Relaxed structures: F-43m TiCoSb(110) on Im-3 IrAs3(110)

2 cells of TiCoSb(110) on 1 of IrAs3(110), with [1-1-2] along [1-1-1]; the film is strained by +2.8% and +2.8% in the plane and −1.9% along its normal. The learned potential PET-MAD placed the film on the substrate, for up to three pairs of terminations. DFT then relaxed up to 6 Å on each side of the interface, with the rest of the substrate held and the rest of the film rigid, and the same atoms of each slab alone.

The interface (48 As, 22 Co, 16 Ir, 22 Sb and 22 Ti atoms), relaxed in r2SCAN+rVV10:
130
Lattice="7.3547 0 0 -2.4516 6.9341 0 0 0 60.48" pbc="T T F"
Ir 3.688 0.1 7.646
As 2.456 2.018 8.159
As 4.208 3.751 8.226
As 0.09 5.174 8.479
As 4.979 0.222 9.543
As 6.2 2.348 9.476
As -1.398 6.207 10.221
Ir 1.21 1.759 10.289
Ir 3.728 5.164 10.314
As 1.498 4.181 10.364
As 3.383 1.268 11.273
As 4.817 3.272 11.324
As 0.047 5.165 12.095
As 0.03 1.555 12.445
As 3.457 6.378 12.455
Ir 3.677 0 13.334
Ir -1.226 3.467 13.334
As 1.458 0.552 14.206
As 4.869 5.375 14.206
As 4.869 1.758 14.551
As 0.035 3.666 15.422
As 1.458 5.679 15.422
Ir 1.226 1.734 16.337
As 3.445 2.765 16.294
Ir 3.677 5.2 16.337
As 6.362 0.702 16.379
As -1.458 4.722 17.251
As -0.035 6.735 17.251
As 4.938 1.709 18.123
As 0.993 2.915 18.467
As 2.486 5.026 18.467
Ir 3.677 0 19.339
Ir -1.226 3.467 19.339
As 2.417 1.908 20.211
As 3.91 4.019 20.211
As -0.035 5.225 20.556
As 4.938 0.199 21.427
As 6.362 2.212 21.427
Ir 1.226 1.734 22.342
Ir 3.677 5.2 22.342
As -1.458 6.232 22.299
As 1.458 4.169 22.384
As 3.445 1.255 23.256
As 4.869 3.268 23.256
As 0.035 5.176 24.128
As 0.035 1.559 24.472
As 3.445 6.382 24.472
Ir 3.677 0 25.344
Ir -1.226 3.467 25.344
As 1.462 0.538 26.219
As 4.86 5.363 26.214
As 4.819 1.793 26.562
As 0.077 3.644 27.413
As 1.46 5.684 27.447
As 6.354 0.734 28.307
Ir 1.219 1.703 28.336
As 3.376 2.817 28.343
Ir 3.697 5.245 28.375
As -1.393 4.721 29.189
As 0.048 6.745 29.28
As 4.91 1.568 30.135
As 0.79 2.502 30.656
As 2.834 5.493 30.693
Ir 5.988 3.495 31.262
Ti 6.608 0.702 32.379
Ti 1.539 4.212 32.42
Sb -0.81 5.927 32.439
Co 4.121 5.093 32.529
Co 1.607 1.518 32.584
Sb 3.89 2.564 32.654
Co 5.366 1.579 34.435
Ti 2.869 0.641 34.516
Sb 0.417 2.451 34.534
Ti 5.386 4.198 34.517
Co 0.425 5.045 34.536
Sb 2.864 5.926 34.499
Ti 6.551 0.709 36.52
Co 1.673 1.556 36.544
Sb 4.092 2.454 36.511
Ti 1.654 4.187 36.53
Co 4.121 5.037 36.532
Sb -0.824 5.925 36.553
Ti 2.877 0.71 38.547
Co 5.351 1.562 38.547
Sb 0.41 2.454 38.546
Ti 5.328 4.177 38.547
Co 0.448 5.029 38.547
Sb 2.862 5.921 38.546
Ti 6.554 0.71 40.572
Co 1.674 1.562 40.572
Sb 4.088 2.454 40.57
Ti 1.651 4.177 40.572
Co 4.125 5.029 40.572
Sb -0.816 5.921 40.57
Ti 2.877 0.71 42.596
Co 5.351 1.562 42.596
Sb 0.41 2.454 42.595
Ti 5.328 4.177 42.596
Co 0.448 5.029 42.596
Sb 2.862 5.921 42.595
Ti 6.554 0.71 44.62
Co 1.674 1.562 44.621
Sb 4.088 2.454 44.619
Ti 1.651 4.177 44.62
Co 4.125 5.029 44.621
Sb -0.816 5.921 44.619
Ti 2.877 0.71 46.645
Co 5.351 1.562 46.645
Sb 0.41 2.454 46.644
Ti 5.328 4.177 46.645
Co 0.448 5.029 46.645
Sb 2.862 5.921 46.644
Ti 6.56 0.707 48.638
Co 1.678 1.557 48.629
Ti 1.657 4.174 48.638
Co 4.13 5.024 48.629
Sb 4.095 2.448 48.677
Sb -0.808 5.915 48.677
Sb 0.411 2.454 50.631
Sb 2.863 5.921 50.631
Ti 2.87 0.716 50.739
Co 5.397 1.528 50.681
Ti 5.321 4.183 50.739
Co 0.494 4.995 50.681
Ti 6.62 0.667 52.536
Co 1.728 1.52 52.499
Ti 1.717 4.134 52.536
Co 4.18 4.987 52.499
Sb 4.156 2.405 52.838
Sb -0.747 5.872 52.838

The strained slab of F-43m TiCoSb(110) alone (22 Co, 22 Sb and 22 Ti atoms), relaxed in r2SCAN+rVV10:
66
Lattice="7.3547 0 0 -2.4516 6.9341 0 0 0 33.6" pbc="T T F"
Sb 4.223 2.326 6.521
Sb -0.68 5.792 6.521
Ti 6.67 0.594 6.87
Co 1.735 1.484 6.901
Ti 1.768 4.063 6.87
Co 4.187 4.951 6.902
Ti 2.866 0.685 8.646
Ti 5.317 4.152 8.645
Co 5.428 1.473 8.688
Co 0.525 4.941 8.688
Sb 0.41 2.422 8.769
Sb 2.861 5.889 8.77
Sb 4.123 2.396 10.713
Sb -0.78 5.863 10.713
Ti 6.597 0.647 10.751
Co 1.69 1.516 10.755
Ti 1.694 4.114 10.751
Co 4.142 4.983 10.755
Ti 2.897 0.663 12.754
Co 5.371 1.515 12.754
Sb 0.43 2.407 12.752
Ti 5.349 4.13 12.754
Co 0.468 4.982 12.754
Sb 2.882 5.874 12.752
Ti 6.574 0.663 14.778
Co 1.694 1.515 14.778
Sb 4.108 2.407 14.777
Ti 1.671 4.13 14.778
Co 4.146 4.982 14.778
Sb -0.795 5.874 14.777
Ti 2.897 0.663 16.803
Co 5.371 1.515 16.803
Sb 0.43 2.407 16.801
Ti 5.349 4.13 16.803
Co 0.468 4.982 16.803
Sb 2.882 5.874 16.801
Ti 6.574 0.663 18.827
Co 1.694 1.515 18.827
Sb 4.108 2.407 18.826
Ti 1.671 4.13 18.827
Co 4.146 4.982 18.827
Sb -0.795 5.874 18.826
Ti 2.897 0.663 20.852
Co 5.371 1.515 20.852
Sb 0.43 2.407 20.85
Ti 5.349 4.13 20.852
Co 0.468 4.982 20.852
Sb 2.882 5.874 20.85
Ti 6.58 0.66 22.845
Co 1.698 1.51 22.836
Ti 1.677 4.127 22.845
Co 4.15 4.977 22.836
Sb 4.115 2.401 22.883
Sb -0.788 5.868 22.883
Sb 0.432 2.407 24.838
Sb 2.883 5.874 24.838
Ti 2.89 0.669 24.946
Co 5.417 1.481 24.888
Ti 5.341 4.136 24.946
Co 0.514 4.948 24.888
Ti 6.64 0.62 26.743
Co 1.749 1.473 26.705
Ti 1.737 4.087 26.743
Co 4.2 4.94 26.705
Sb 4.176 2.358 27.044
Sb -0.727 5.825 27.044

The interface (48 As, 22 Co, 16 Ir, 22 Sb and 22 Ti atoms), relaxed in r2SCAN+rVV10:
130
Lattice="7.3547 0 0 -2.4516 6.9341 0 0 0 60.48" pbc="T T F"
Ir 3.681 5.108 7.64
As 1.724 3.835 7.706
As 3.158 1.511 8.422
As 4.76 3.237 8.464
As 0.355 4.961 9.303
As 0.091 1.532 9.402
As 3.431 6.472 9.533
Ir 3.649 0.026 10.398
Ir -1.178 3.45 10.413
As 1.409 0.552 11.235
As 4.884 5.376 11.256
As 4.877 1.761 11.61
As 0.047 3.671 12.496
As 1.456 5.69 12.485
As 3.445 2.765 13.341
As 6.362 0.702 13.425
Ir 1.226 1.734 13.383
Ir 3.677 5.2 13.383
As -1.458 4.722 14.297
As -0.035 6.735 14.297
As 4.938 1.709 15.169
As 0.993 2.915 15.514
As 2.486 5.026 15.514
Ir 3.677 0 16.386
Ir -1.226 3.467 16.386
As 2.417 1.908 17.257
As 3.91 4.019 17.257
As -0.035 5.225 17.602
As 4.938 0.199 18.474
As 6.362 2.212 18.474
As -1.458 6.232 19.346
Ir 1.226 1.734 19.388
As 1.458 4.169 19.431
Ir 3.677 5.2 19.388
As 3.445 1.255 20.302
As 4.869 3.268 20.302
As 0.035 5.176 21.174
As 0.035 1.559 21.519
As 3.445 6.382 21.519
Ir 3.677 0 22.391
Ir -1.226 3.467 22.391
As 1.458 0.552 23.262
As 4.869 5.375 23.262
As 4.869 1.758 23.607
As 0.035 3.666 24.479
As 1.458 5.679 24.479
As 6.362 0.702 25.436
Ir 1.226 1.734 25.393
As 3.445 2.765 25.351
Ir 3.677 5.2 25.393
As -1.471 4.721 26.293
As -0.038 6.734 26.307
As 4.934 1.697 27.186
As 0.954 2.932 27.519
As 2.48 4.999 27.534
Ir 6.084 3.478 28.346
Ir 1.206 6.926 28.399
As 2.447 1.993 29.244
As 3.887 4.055 29.325
As -0.252 5.325 29.659
As -2.285 6.797 30.01
As 4.702 0.115 30.577
As -0.822 2.724 30.63
Ir 1.294 1.752 31.333
Ti 0.657 4.418 32.239
Co 3.34 0.228 32.505
Ti 5.732 1.131 32.58
Sb 3.334 2.826 32.584
Co 5.741 3.665 32.636
Sb -1.538 6.219 32.607
Co 6.945 0.228 34.542
Ti 2.051 1.111 34.542
Sb 2.04 6.223 34.507
Sb -0.366 2.823 34.599
Co 2.036 3.671 34.569
Ti 4.471 4.552 34.575
Co 3.262 0.222 36.553
Ti 5.716 1.061 36.552
Sb 3.289 2.794 36.582
Co 5.692 3.695 36.585
Ti 0.83 4.553 36.577
Sb -1.608 6.269 36.571
Co 6.926 0.226 38.587
Ti 2.044 1.077 38.587
Sb -0.392 2.8 38.585
Co 2.023 3.693 38.587
Ti 4.496 4.543 38.587
Sb 2.06 6.266 38.585
Co 3.249 0.226 40.611
Ti 5.722 1.077 40.611
Sb 3.285 2.8 40.61
Co 5.7 3.693 40.611
Ti 0.819 4.543 40.611
Sb -1.618 6.266 40.61
Co 6.926 0.226 42.636
Ti 2.044 1.077 42.636
Sb -0.392 2.8 42.634
Co 2.023 3.693 42.636
Ti 4.496 4.543 42.636
Sb 2.06 6.266 42.634
Co 3.249 0.226 44.66
Ti 5.722 1.077 44.66
Sb 3.285 2.8 44.659
Co 5.7 3.693 44.66
Ti 0.819 4.543 44.66
Sb -1.618 6.266 44.659
Co 6.926 0.226 46.685
Ti 2.044 1.077 46.685
Sb -0.392 2.8 46.683
Co 2.023 3.693 46.685
Ti 4.496 4.543 46.685
Sb 2.06 6.266 46.683
Co 3.243 0.229 48.669
Ti 5.717 1.081 48.678
Sb 3.277 2.805 48.716
Co 5.694 3.696 48.669
Ti 0.814 4.548 48.678
Sb -1.626 6.272 48.716
Co 6.879 0.258 50.721
Sb -0.392 2.801 50.671
Co 1.976 3.725 50.721
Sb 2.059 6.268 50.671
Ti 2.053 1.072 50.779
Ti 4.504 4.539 50.779
Co 3.191 0.264 52.538
Co 5.643 3.731 52.538
Ti 5.659 1.124 52.575
Ti 0.756 4.591 52.575
Sb 3.217 2.847 52.877
Sb -1.686 6.314 52.877
